Relaxed crystal structures

Ca5(PO4)3 (P63/m), relaxed in r2SCAN:
{"group": "P6_3/m", "cell": {"a": 9.514, "c": 6.766}, "sites": [["Ca", "4f", "1/3", "2/3", 0.0024], ["Ca", "6h", -0.0023, 0.2499, 0.25], ["P", "6h", 0.4035, 0.3718, 0.25], ["O", "6h", 0.1522, 0.6631, 0.25], ["O", "6h", 0.5344, 0.1259, 0.25], ["O", "12i", 0.0869, 0.3474, 0.567]]}

Tm3B5O12 (Pmna), relaxed in r2SCAN:
{"group": "Pmna", "cell": {"a": 12.742, "b": 4.57, "c": 12.422}, "sites": [["Tm", "4e", 0.1323, 0, 0], ["Tm", "8i", 0.1354, -0.0019, 0.3065], ["B", "4f", 0.3384, 0.5, 0], ["B", "4h", 0, 0.4568, 0.6263], ["B", "4h", 0, 0.4625, 0.8505], ["B", "8i", 0.2019, 0.4678, 0.1509], ["O", "4g", 0.25, 0.3403, 0.25], ["O", "4h", 0, 0.2417, 0.93], ["O", "4h", 0, 0.2401, 0.3602], ["O", "4h", 0, 0.3035, 0.7385], ["O", "8i", 0.095, 0.3394, 0.1452], ["O", "8i", 0.0959, 0.3347, 0.5742], ["O", "8i", 0.2042, 0.2212, 0.8483], ["O", "8i", 0.2332, 0.3087, 0.4356]]}

Ba5Pa3O12 (P-62m), relaxed in r2SCAN:
{"group": "P-62m", "cell": {"a": 10.754, "c": 3.668}, "sites": [["Ba", "2c", "1/3", "2/3", 0], ["Ba", "3f", 0.2812, 0, 0], ["Pa", "3g", 0.6542, 0, 0.5], ["O", "3f", 0.5289, 0, 0], ["O", "3f", 0.7826, 0, 0], ["O", "6k", 0.215, 0.4423, 0.5]]}

Ba5Pa3O12 (P21/c), relaxed in r2SCAN:
{"group": "P2_1/n", "cell": {"a": 8.977, "b": 8.962, "c": 8.994, "beta": 89.5}, "sites": [["Ba", "2a", 0, 0, 0], ["Ba", "4e", 0.2379, 0.2494, 0.2265], ["Ba", "4e", 0.7298, 0.2516, 0.2371], ["Pa", "2d", 0, 0, 0.5], ["Pa", "2c", 0.5, 0, 0.5], ["Pa", "2b", 0.5, 0, 0], ["O", "4e", 0.2784, 0.0552, 0.9582], ["O", "4e", 0.9697, 0.2783, 0.0644], ["O", "4e", 0.0394, 0.9483, 0.2773], ["O", "4e", 0.7491, 0.0444, 0.4611], ["O", "4e", 0.5381, 0.9499, 0.7507], ["O", "4e", 0.5595, 0.2493, 0.9686]]}

Lu3Sb5O12 (I-43m), relaxed in r2SCAN:
{"group": "I-43m", "cell": {"a": 10.667}, "sites": [["Lu", "12d", 0.25, 0.5, 0], ["Sb", "8c", 0.2406, 0.2406, 0.2406], ["Sb", "12e", 0.2829, 0, 0], ["O", "24g", 0.1011, 0.1011, 0.3991], ["O", "24g", 0.1397, 0.1397, 0.6586]]}

La3Sb5O12 (I-43m), relaxed in r2SCAN:
{"group": "I-43m", "cell": {"a": 11.192}, "sites": [["La", "12d", 0.25, 0.5, 0], ["Sb", "8c", 0.2495, 0.2495, 0.2495], ["Sb", "12e", 0.2798, 0, 0], ["O", "24g", 0.0965, 0.0965, 0.3894], ["O", "24g", 0.1372, 0.1372, 0.6693]]}
